Relaxed point defects in Cu2HgIn2S5 (Cm)

Each is one defect in a periodic cell, named by the atoms that it adds and removes. Nearby atoms may have rearranged, and its site needn't be the most stable one. Unless it was free, the lattice is the bulk crystal's, which may come from another functional.

Ru in place of one Hg atom (Cu10Hg4In10RuS25, atomic moments summing to 1.7 μB), loosely relaxed in r2SCAN:
50
Lattice="-1.4959 7.9321 5.3887 8.8516 1.983 5.4122 2.9917 3.966 -10.7775" pbc="T T T"
Cu 3.017 3.972 -10.747
In 4.046 5.964 -7.502
In 7.876 5.899 -6.446
S 5.569 5.913 -5.486
Cu 1.523 3.991 -5.38
S 9.629 5.987 -4.691
Cu 5.151 7.905 -4.351
Cu 5.168 3.946 -4.313
S 2.938 7.961 -3.653
S 2.967 3.972 -3.582
S 3.004 11.896 -3.569
Hg 9.165 8 -3.158
S 6.855 11.858 -2.564
S 6.611 3.916 -2.483
S 6.593 7.907 -2.536
In 2.541 5.978 -2.155
In 2.561 2.012 -2.069
In 2.517 9.908 -2.122
S 10.542 11.983 -1.228
S 10.637 7.96 -1.107
In 6.333 5.937 -1.009
In 6.324 9.92 -1.046
S 4.021 5.956 -0.106
S 4.025 9.909 -0.102
Cu 10.313 10.018 -0.053
S 4.066 1.973 -0.05
Cu 0 7.932 0.064
S 8.134 5.91 0.677
S 8.103 9.905 0.674
Cu 3.669 3.976 1.069
Cu 3.668 7.933 1.057
S 1.467 3.992 1.816
S 1.485 7.965 1.833
Hg 7.757 3.909 2.248
Hg 7.698 7.918 2.261
Hg 7.687 11.913 2.25
S 5.152 3.957 2.855
S 5.123 7.92 2.859
In 1.037 5.981 3.298
S 9.144 3.997 4.346
S 9.159 7.949 4.291
S 9.119 11.887 4.311
In 4.858 5.926 4.371
In 4.91 9.858 4.457
S 2.555 5.936 5.311
Cu 8.81 5.986 5.465
S 6.607 6.138 6.143
S 6.681 9.676 6.251
Cu 2.242 7.91 6.513
Ru 6.222 7.872 7.614

Ru in place of one Hg atom (Cu10Hg4In10RuS25, charge +2), loosely relaxed in r2SCAN:
50
Lattice="-1.4959 7.9321 5.3887 8.8516 1.983 5.4122 2.9917 3.966 -10.7775" pbc="T T T"
In 4.075 5.924 -7.539
S 1.835 5.954 -6.494
In 7.903 5.982 -6.446
S 5.598 5.89 -5.523
Cu 1.543 3.964 -5.37
Cu 1.534 11.816 -5.406
S 9.656 5.953 -4.704
Cu 5.152 7.875 -4.382
Cu 5.173 3.95 -4.32
S 2.95 7.947 -3.678
S 2.978 3.97 -3.583
S 3.025 11.84 -3.612
Hg 9.167 7.811 -3.041
S 6.613 7.903 -2.579
S 6.932 11.916 -2.619
S 6.628 3.937 -2.506
In 2.582 2.031 -2.055
In 2.546 5.971 -2.146
In 2.533 9.867 -2.114
S 10.506 11.913 -1.329
In 6.381 9.898 -1.071
S 0.303 1.988 -1.033
In 6.322 5.944 -1.019
S 4.023 5.984 -0.094
S 4.082 9.933 -0.124
Cu 10.327 10.001 -0.058
S 4.085 1.995 -0.025
S 8.146 5.935 0.649
S 8.127 9.924 0.66
Cu 3.68 4 1.061
Cu 3.683 7.965 1.058
S 1.483 3.972 1.81
S 1.492 7.975 1.849
Hg 7.75 7.936 2.249
Hg 7.762 4.095 2.321
Hg 7.703 11.884 2.286
S 5.17 4.027 2.856
S 5.151 7.954 2.852
In 1.103 5.964 3.267
S 9.151 7.924 4.315
S 9.132 11.849 4.339
In 4.877 5.993 4.385
In 4.887 9.898 4.414
S 2.565 5.929 5.312
Cu 8.78 5.963 5.51
Cu 8.82 9.878 5.521
S 6.617 6.136 6.272
S 6.628 9.717 6.303
Cu 2.257 7.91 6.505
Ru 6.184 7.913 7.583

Ru in place of one Hg atom (Cu10Hg4In10RuS25, charge -2), loosely relaxed in r2SCAN:
50
Lattice="-1.4959 7.9321 5.3887 8.8516 1.983 5.4122 2.9917 3.966 -10.7775" pbc="T T T"
In 4.027 5.932 -7.508
In 7.88 5.785 -6.442
S 5.563 5.829 -5.486
S 9.564 5.936 -4.643
Cu 5.175 7.841 -4.333
Cu 5.213 3.881 -4.182
S 2.938 7.948 -3.696
S 2.902 11.899 -3.654
S 2.949 3.955 -3.614
Hg 9.209 8.164 -3.293
S 6.786 11.824 -2.693
S 6.611 7.808 -2.509
S 6.555 3.673 -2.311
In 2.596 5.969 -2.178
In 2.604 9.917 -2.181
In 2.451 2.028 -2.069
S 0.369 9.959 -1.184
S 0.365 5.988 -1.124
S 10.62 7.961 -1.134
In 6.388 9.888 -1.101
In 6.376 5.786 -1.015
Cu 10.32 10.072 -0.172
S 3.888 2.012 -0.058
S 4.043 5.933 -0.106
S 4.071 9.902 -0.124
Cu 10.339 5.98 -0.009
Cu 0.417 7.98 -0.016
S 8.124 5.911 0.728
S 8.138 9.942 0.659
Cu 3.762 7.933 1.041
Cu 3.584 3.984 1.082
S 1.416 4.012 1.872
S 1.626 7.972 1.934
Hg 7.655 3.827 2.277
Hg 7.686 7.984 2.258
Hg 7.499 11.858 2.344
S 5.082 3.89 2.883
S 5.16 7.856 2.854
In 0.91 6.002 3.337
S 9.038 4.07 4.399
In 4.86 5.893 4.406
In 4.863 9.367 4.955
S 2.514 5.898 5.312
Cu 8.76 6.07 5.513
S 7.128 10.038 6.114
S 6.518 6.404 6.229
Cu 2.11 7.916 6.463
Ru 5.921 8.373 7.184
S 7.393 8.03 9.333
Cu 7.247 9.867 10.705

Ru in place of one Hg atom (Cu10Hg4In10RuS25, charge -4), loosely relaxed in r2SCAN:
50
Lattice="-1.4959 7.9321 5.3887 8.8516 1.983 5.4122 2.9917 3.966 -10.7775" pbc="T T T"
In 4.072 5.946 -7.38
In 7.891 5.549 -6.512
S 1.802 5.936 -6.42
S 5.513 5.963 -5.352
S 9.626 5.981 -4.61
Cu 5.15 3.941 -4.272
Cu 5.154 7.947 -4.245
S 2.906 3.938 -3.582
S 2.902 7.944 -3.588
S 3.028 11.939 -3.54
Hg 9.055 7.938 -2.989
S 6.572 3.836 -2.421
S 6.536 8.012 -2.387
In 2.552 1.961 -2.09
In 2.521 5.946 -2.148
In 2.538 9.944 -2.119
In 6.347 10.456 -1.169
S 10.486 11.927 -1.22
S 0.356 1.981 -1.025
In 6.36 5.918 -1.011
S 4.007 2.027 -0.072
S 4.01 5.864 -0.135
S 3.954 9.921 -0.106
Cu 10.293 5.9 0.046
Cu 10.3 10.008 -0.018
Cu 10.336 13.817 0.043
Cu 0.107 3.983 0.109
Cu 0.06 7.925 0.083
S 8.098 9.883 0.668
S 8.083 5.884 0.75
Cu 3.623 7.891 0.845
Cu 3.721 3.969 1.202
S 1.511 3.967 1.915
S 1.506 7.891 1.868
Hg 7.635 11.876 2.206
Hg 7.631 7.95 2.251
Hg 7.472 3.914 2.53
S 5.054 7.916 2.579
S 5.012 4.023 3.102
In 0.9 5.935 3.369
S 9.14 7.924 4.313
S 9.134 11.873 4.268
In 4.822 6.233 4.522
In 4.888 9.617 4.502
S 2.44 5.957 5.341
S 6.778 5.72 6.109
Ru 6.038 7.938 6.203
S 6.756 10.17 6.186
Cu 2.3 7.972 6.635
S 4.375 7.983 7.624

Ru in place of one Hg atom (Cu10Hg4In10RuS25, charge -3, atomic moments summing to 0.8 μB), loosely relaxed in r2SCAN:
50
Lattice="-1.4959 7.9321 5.3887 8.8516 1.983 5.4122 2.9917 3.966 -10.7775" pbc="T T T"
In 4.022 5.943 -7.494
In 7.875 5.803 -6.453
S 5.555 5.863 -5.475
S 9.557 5.889 -4.653
Cu 5.18 7.882 -4.332
Cu 5.214 3.894 -4.212
S 2.931 7.956 -3.714
S 2.899 11.912 -3.654
S 2.951 3.948 -3.643
Hg 9.251 8.18 -3.385
S 6.749 11.862 -2.681
S 6.62 7.812 -2.509
S 6.544 3.694 -2.317
In 2.606 5.959 -2.202
In 2.609 9.92 -2.186
In 2.435 2.011 -2.104
S 0.389 5.974 -1.152
S 0.382 9.958 -1.192
S 10.611 7.971 -1.143
In 6.388 9.911 -1.114
In 6.393 5.802 -1.015
Cu 10.309 10.09 -0.187
S 3.867 2.019 -0.089
S 4.048 5.939 -0.122
S 4.063 9.896 -0.123
Cu 10.314 5.982 -0.017
Cu 0.435 7.967 -0.044
S 8.111 5.885 0.746
S 8.132 9.923 0.658
Cu 3.778 7.925 1.043
Cu 3.587 3.993 1.059
S 1.424 4.01 1.873
S 1.635 7.956 1.909
Hg 7.624 3.714 2.32
Hg 7.668 7.948 2.255
Hg 7.497 11.842 2.338
S 5.053 3.894 2.857
S 5.148 7.857 2.89
In 0.901 6.003 3.337
S 9.049 4.077 4.404
In 4.919 5.857 4.448
In 4.858 9.38 4.998
S 2.528 5.919 5.295
Cu 8.739 6.081 5.536
S 7.156 10.061 6.088
S 6.541 6.469 6.256
Cu 2.104 7.929 6.439
Ru 5.883 8.45 7.243
S 7.367 8.058 9.302
Cu 7.252 9.873 10.714

Ru in place of one Hg atom (Cu10Hg4In10RuS25, charge -1, atomic moments summing to 2.5 μB), relaxed in r2SCAN:
50
Lattice="-1.4959 7.9321 5.3887 8.8516 1.983 5.4122 2.9917 3.966 -10.7775" pbc="T T T"
In 4.041 5.946 -7.514
In 7.863 5.911 -6.45
S 5.549 5.934 -5.488
Cu 1.521 3.958 -5.361
Cu 1.536 11.843 -5.41
S 9.644 5.965 -4.722
Cu 5.154 3.961 -4.331
Cu 5.152 7.918 -4.335
S 2.964 3.962 -3.563
S 2.941 7.937 -3.621
S 2.993 11.882 -3.589
Hg 9.192 7.967 -3.158
S 6.844 11.905 -2.583
S 6.61 3.973 -2.525
S 6.603 7.939 -2.529
In 2.554 1.978 -2.081
In 2.536 5.964 -2.124
In 2.525 9.906 -2.116
S 10.544 11.89 -1.242
S 0.302 1.99 -1.077
S 10.645 7.92 -1.089
In 6.333 9.98 -1.059
In 6.344 5.967 -1.019
S 4.059 1.979 -0.068
S 4.036 5.953 -0.092
S 4.027 9.909 -0.093
Cu 10.328 9.961 -0.022
Cu -0.019 7.913 0.065
S 8.129 5.959 0.676
S 8.107 9.912 0.672
Cu 3.68 3.971 1.073
Cu 3.671 7.932 1.072
S 1.484 3.973 1.817
S 1.477 7.931 1.827
Hg 7.749 3.937 2.241
Hg 7.704 11.932 2.242
Hg 7.677 7.951 2.27
S 5.144 3.983 2.867
S 5.112 7.929 2.89
In 1.017 5.946 3.32
S 9.147 7.927 4.304
S 9.125 11.869 4.313
In 4.905 5.931 4.437
In 4.903 9.929 4.428
S 2.568 5.94 5.317
Cu 8.834 5.956 5.47
S 6.643 6.066 6.189
S 6.627 9.795 6.195
Cu 2.239 7.921 6.507
Ru 6.168 7.935 7.573

Ru in place of one Hg atom (Cu10Hg4In10RuS25, charge +1, atomic moments summing to 0.8 μB), loosely relaxed in r2SCAN:
50
Lattice="-1.4959 7.9321 5.3887 8.8516 1.983 5.4122 2.9917 3.966 -10.7775" pbc="T T T"
In 4.067 5.933 -7.527
In 7.898 5.935 -6.467
S 1.819 5.953 -6.507
S 5.596 5.892 -5.513
Cu 1.539 3.965 -5.375
S 9.655 5.957 -4.72
Cu 5.149 7.879 -4.375
Cu 5.175 3.943 -4.316
S 2.937 7.95 -3.68
S 2.976 3.976 -3.582
S 2.995 11.861 -3.607
Hg 9.18 7.882 -3.105
S 6.608 7.889 -2.569
S 6.834 11.876 -2.641
S 6.627 3.911 -2.49
In 2.576 2.031 -2.06
In 2.541 5.978 -2.147
In 2.53 9.882 -2.122
S 10.625 11.952 -1.308
In 6.364 9.898 -1.079
S 0.3 2.019 -1.046
In 6.335 5.93 -1.017
S 4.03 5.976 -0.1
S 4.07 9.923 -0.122
Cu 10.335 10.015 -0.09
S 4.081 2.001 -0.042
Cu -0.025 7.906 0.109
S 8.127 9.923 0.647
S 8.143 5.931 0.665
Cu 3.682 3.999 1.069
Cu 3.688 7.956 1.063
S 1.484 3.975 1.81
S 1.503 7.986 1.843
Hg 7.764 4.018 2.285
Hg 7.728 7.945 2.252
Hg 7.702 11.896 2.266
S 5.166 4.006 2.864
S 5.147 7.936 2.871
In 1.149 5.976 3.273
S 9.151 7.937 4.312
S 9.129 11.853 4.329
In 4.9 5.966 4.418
In 4.917 9.873 4.463
S 2.582 5.929 5.324
Cu -1.455 7.886 5.359
Cu 8.778 5.976 5.508
S 6.614 6.155 6.282
S 6.655 9.688 6.333
Cu 2.217 7.923 6.467
Ru 6.172 7.905 7.67
